Relaxed structures from a DFT study of the aqueous equilibrium [FeCl(H2O)5]⁺ ⇌ [FeCl(OH)(H2O)4] + H⁺

They can include metastable forms and fragments. Learned potentials proposed many of the starting structures.

A dissolved species (1 Cl, 1 Fe, 10 H and 5 O atoms, charge +1, quintet), relaxed in B3LYP-D4 in a continuum of water:
17
pbc="F F F"
Fe 0.433 0.195 0.094
Cl 2.546 1.007 0.747
O 0.712 0.686 -2.038
O -1.498 -0.643 -0.585
O -0.232 -0.386 2.11
O -0.724 2.024 0.364
O 1.09 -1.856 -0.335
H -0.101 -1.319 2.343
H -1.548 -1.609 -0.508
H -1.195 2.36 -0.416
H 1.538 -2.32 0.391
H 0.765 1.632 -2.245
H 0.014 0.337 -2.615
H -1.382 2.015 1.078
H 0.175 0.116 2.835
H 1.692 -1.931 -1.093
H -2.285 -0.306 -0.128

A dissolved species (1 Cl, 1 Fe, 8 H and 4 O atoms, charge +1, quintet), relaxed in B3LYP-D4 in a continuum of water:
14
pbc="F F F"
Fe 0.419 0.448 -0.208
Cl 1.881 2.024 -0.994
O -0.786 -0.456 -1.696
O -1.326 1.645 0.218
O 0.515 0.161 1.881
O 1.603 -1.352 -0.328
H -0.659 -1.39 -1.93
H -1.743 -0.296 -1.719
H -1.755 1.577 1.086
H -2.048 1.686 -0.43
H -0.185 0.462 2.482
H 0.906 -0.631 2.284
H 1.676 -1.933 0.447
H 1.502 -1.944 -1.092

A dissolved species (1 Cl, 1 Fe, 10 H and 5 O atoms, charge +1, quintet), relaxed in B3LYP-D4 in a continuum of water:
17
pbc="F F F"
Fe -0.097 0.332 0.325
Cl -0.591 2.068 1.836
O 0.243 -1.371 -1.041
O -2.103 0.213 -0.564
O 2.008 0.051 0.822
O -0.65 -1.261 1.763
O 0.58 1.6 -1.332
H -2.483 1.059 -0.851
H -0.09 1.822 -1.999
H -0.37 -1.394 -1.794
H -0.508 -2.158 1.418
H 2.651 0.247 0.121
H 0.968 2.45 -1.069
H 1.131 -1.417 -1.431
H 2.261 -0.82 1.169
H -2.774 -0.181 0.017
H -0.175 -1.238 2.609

A dissolved species (1 Cl, 1 Fe, 10 H and 5 O atoms, charge +1, quintet), relaxed in B3LYP-D4 in a continuum of water:
17
pbc="F F F"
Fe -0.046 0.366 0.328
Cl -0.487 2.067 1.898
O 0.326 -1.124 -1.26
O -2.053 0.332 -0.562
O 2.037 -0.025 0.851
O -0.651 -1.308 1.604
O 0.699 1.78 -1.201
H -2.342 1.159 -0.983
H 0.103 1.912 -1.956
H -0.489 -1.503 -1.626
H -1.033 -2.073 1.145
H 2.69 0.093 0.142
H 0.863 2.671 -0.851
H 0.873 -1.885 -1.007
H 2.235 -0.891 1.241
H -2.764 0.103 0.058
H 0.038 -1.675 2.181

A dissolved species (1 Cl, 1 Fe, 6 H and 3 O atoms, charge +1, quintet), relaxed in B3LYP-D4 in a continuum of water:
11
pbc="F F F"
Fe -0.785 0.044 0.201
Cl -2.986 -0.13 0.639
O -0.104 1.426 -1.163
O -0.093 -1.656 -0.77
O 0.561 0.045 1.761
H 1.456 -0.307 1.625
H -0.127 2.376 -0.956
H 0.5 -2.278 -0.317
H 0.657 0.832 2.324
H 0.197 -1.619 -1.696
H 0.724 1.268 -1.647

A dissolved species with 12 outer waters (1 Cl, 1 Fe, 34 H and 17 O atoms, charge +1, quintet), relaxed in B3LYP-D4 in a continuum of water:
53
pbc="F F F"
Fe 0.18 0.28 0.711
Cl 0.284 1.733 2.747
O 0.03 -1.04 -1.09
O -1.908 0.716 0.432
O 2.251 -0.32 0.77
O -0.32 -1.437 1.976
O 0.671 1.939 -0.669
H -2.123 1.68 0.308
H 0.05 2.015 -1.438
H -0.755 -0.806 -1.643
H -0.299 -2.277 1.461
H 2.771 0.198 0.11
H 0.612 2.813 -0.217
H 0.819 -1.065 -1.684
H 2.41 -1.274 0.526
H -2.445 0.368 1.187
H 0.262 -1.587 2.769
O 2.706 -2.822 -0.144
H 1.83 -3.25 -0.037
H 2.689 -2.465 -1.056
O 1.269 -1.81 4.131
H 1.987 -1.152 3.954
H 1.708 -2.674 4.123
O -2.298 -0.172 -2.157
H -2.465 0.061 -1.217
H -3.069 -0.695 -2.48
O -2.323 3.308 -0.239
H -1.551 3.761 0.161
H -2.032 3.115 -1.155
O -2.894 -0.616 2.585
H -3.554 -1.301 2.399
H -2.021 -1.065 2.494
O -1.212 2.251 -2.61
H -1.666 1.374 -2.662
H -1.035 2.53 -3.521
O 2.387 -1.229 -2.457
H 2.8 -0.362 -2.235
H 2.458 -1.329 -3.418
O 3.007 0.2 3.392
H 2.307 0.876 3.483
H 2.924 -0.032 2.439
O 0.132 4.167 0.85
H 0.636 4.981 1
H 0.237 3.619 1.66
O -0.027 -3.442 0.134
H -0.63 -4.136 -0.172
H -0.142 -2.673 -0.479
O -4.398 -1.622 -3.178
H -5.264 -1.351 -2.834
H -4.342 -2.569 -2.973
O 3.17 1.146 -1.354
H 3.867 1.81 -1.459
H 2.319 1.633 -1.224

A dissolved species (1 Cl, 1 Fe, 7 H and 4 O atoms, quintet), relaxed in B3LYP-D4 in a continuum of water:
13
pbc="F F F"
Fe 0.352 -0.182 -0.224
Cl 0.489 -0.438 -2.58
O -0.372 -2.298 -0.068
O -1.627 0.382 0.369
O 0.671 2.029 -0.444
O 1.694 -0.47 1.119
H 0.835 2.511 0.382
H -0.535 -2.681 -0.946
H -1.775 1.253 0.771
H 2.214 0.315 1.343
H 1.413 2.261 -1.025
H -1.195 -2.436 0.427
H -2.164 -0.247 0.877

A dissolved species (1 Cl, 1 Fe, 5 H and 3 O atoms, quintet), relaxed in B3LYP-D4 in a continuum of water:
10
pbc="F F F"
Fe -0.827 -0.319 -0.033
Cl -2.917 0.438 0.529
O -0.428 -2.009 -0.786
O 0.456 0.167 1.606
O 0.154 1.248 -1.102
H 0.506 -2.192 -0.963
H 0.54 -0.468 2.335
H 0.056 1.275 -2.067
H 1.359 0.466 1.41
H 1.099 1.395 -0.928

A dissolved species (1 Cl, 1 Fe, 9 H and 5 O atoms, quintet), relaxed in B3LYP-D4 in a continuum of water:
16
pbc="F F F"
Fe -0.015 0.032 0.189
Cl 0.957 1.643 -1.365
O -1.999 0.369 -0.895
O -0.753 -1.282 1.428
O 0.603 -1.592 -1.299
O -0.567 1.685 1.616
O 2.07 -0.03 1.146
H -0.155 -2.051 -1.695
H -1.823 0.953 -1.652
H -1.485 1.984 1.512
H 2.472 -0.913 1.122
H -0.601 -2.203 1.173
H 1.039 -1.148 -2.045
H 2.639 0.516 0.579
H -2.351 -0.445 -1.29
H -0.031 2.482 1.475

A dissolved species (1 Cl, 1 Fe, 7 H and 4 O atoms, quintet), relaxed in B3LYP-D4 in a continuum of water:
13
pbc="F F F"
Fe 0.493 -0.071 -0.139
Cl 0.802 -0.008 -2.497
O -0.31 -2.155 -0.348
O -1.508 0.479 0.398
O 0.949 2.117 -0.041
O 1.753 -0.483 1.246
H 1.085 2.491 -0.927
H -0.409 -2.395 -1.284
H -1.655 1.287 0.915
H 1.805 -1.421 1.48
H 0.271 2.679 0.369
H -1.178 -2.327 0.052
H -2.098 -0.193 0.776

A dissolved species (1 Cl, 1 Fe, 7 H and 4 O atoms, quintet), relaxed in B3LYP-D4 in a continuum of water:
13
pbc="F F F"
Fe -0.449 0.069 0.234
Cl -0.628 2.206 1.262
O -1.391 0.916 -1.612
O 1.346 -0.087 -0.927
O -1.673 -1.408 0.281
O 0.808 -0.617 1.961
H 1.274 -0.143 -1.893
H -1.525 -2.031 1.006
H 0.966 0.111 2.585
H -1.536 1.872 -1.525
H 1.69 -0.955 1.739
H 2.015 -0.74 -0.668
H -0.897 0.808 -2.441

A dissolved species (1 Cl, 1 Fe, 9 H and 5 O atoms, quintet), relaxed in B3LYP-D4 in a continuum of water:
16
pbc="F F F"
Fe -0.004 0.035 0.183
Cl 0.941 1.693 -1.333
O -1.988 0.348 -0.905
O -0.748 -1.251 1.45
O 0.606 -1.589 -1.286
O -0.543 1.707 1.615
O 2.082 -0.045 1.133
H -0.151 -1.974 -1.756
H -1.835 0.925 -1.671
H -1.501 1.856 1.671
H 2.488 -0.926 1.088
H -0.626 -2.176 1.197
H 1.154 -1.197 -1.986
H 2.657 0.521 0.592
H -2.35 -0.471 -1.279
H -0.182 2.546 1.286

A dissolved species with 12 outer waters (1 Cl, 1 Fe, 31 H and 16 O atoms, quintet), relaxed in B3LYP-D4 in a continuum of water:
49
pbc="F F F"
Fe 2.144 -0.018 0.032
Cl 2.172 -0.271 -2.378
O 1.445 -2.1 0.293
O 0.315 0.591 0.974
O 2.522 2.165 -0.125
O 3.659 -0.25 1.237
H 2.05 2.647 -0.851
H 0.914 -2.404 -0.485
H 0.519 1.348 1.578
H 3.955 -1.168 1.316
H 2.206 2.571 0.707
H 0.816 -2.104 1.051
H -0.026 -0.162 1.537
O -1.768 1.083 -0.668
H -2.385 1.732 -0.301
H -1.026 0.998 -0.016
O 1.22 3.503 -2.136
H 0.56 2.869 -2.505
H 0.695 4.24 -1.789
O -3.783 -1.611 -3.365
H -4.643 -1.163 -3.366
H -3.183 -1.02 -3.887
O 2.809 0.545 3.574
H 3.185 0.207 2.691
H 3.574 0.723 4.141
O -2.409 -1.57 -0.998
H -2.996 -1.621 -1.792
H -2.242 -0.606 -0.873
O -2.855 -2.45 1.564
H -3.619 -1.975 1.923
H -2.79 -2.156 0.621
O 1.414 2.571 2.449
H 1.946 1.944 3.005
H 1.006 3.207 3.056
O -0.436 1.424 -3.019
H -0.964 1.34 -2.187
H 0.335 0.833 -2.873
O -2.046 -0.007 -4.759
H -1.451 -0.55 -5.3
H -1.448 0.506 -4.161
O -0.353 -1.602 2.29
H -0.087 -1.503 3.235
H -1.287 -1.91 2.219
O -0.044 -2.62 -1.946
H 0.445 -1.892 -2.374
H -0.895 -2.219 -1.641
O 0.867 -1.078 4.677
H 1.576 -0.491 4.313
H 0.386 -0.526 5.312

A dissolved species with 12 outer waters (1 Cl, 1 Fe, 33 H and 17 O atoms, quintet), relaxed in B3LYP-D4 in a continuum of water:
52
pbc="F F F"
Fe -0.063 0.688 -0.582
Cl 0.44 2.391 -2.413
O -2.068 0.26 -1.393
O -0.382 -0.62 0.912
O 0.774 -0.954 -1.884
O -1.063 2.329 0.529
O 1.958 1.042 0.313
H 0.029 -1.562 -2.099
H -2.412 0.931 -2.027
H -1.58 1.899 1.242
H 2.53 0.265 0.092
H 0.403 -0.935 1.389
H 1.156 -0.663 -2.747
H 2.415 1.863 0.027
H -2.067 -0.602 -1.859
H -0.432 2.942 0.982
O -3.995 -1.646 1.765
H -3.45 -0.867 2.035
H -4.258 -2.068 2.597
O 0.022 -4.314 1.837
H 0.33 -5.015 1.243
H -0.69 -3.839 1.334
O 2.984 -1.416 -0.255
H 2.221 -1.445 -0.873
H 2.627 -1.786 0.586
O -1.757 -2.774 0.478
H -2.616 -2.555 0.904
H -1.205 -1.929 0.628
O -2.276 0.466 2.292
H -1.486 0 1.852
H -2.04 0.563 3.227
O 1.78 0.149 -4.187
H 2.749 0.189 -4.204
H 1.498 1.015 -3.823
O 2.568 3.625 -0.444
H 3.366 4.075 -0.763
H 1.993 3.503 -1.229
O 1.785 -2.233 2.103
H 2.285 -2.318 2.928
H 1.211 -3.039 2.049
O -2.686 2.373 -3.051
H -2.898 2.158 -3.973
H -1.729 2.577 -3.054
O 0.817 3.92 1.761
H 1.129 3.183 2.334
H 1.478 3.954 1.038
O -1.568 -2.354 -2.161
H -1.883 -3.052 -2.752
H -1.73 -2.663 -1.228
O 1.579 1.531 2.999
H 2.437 1.522 3.447
H 1.767 1.235 2.077
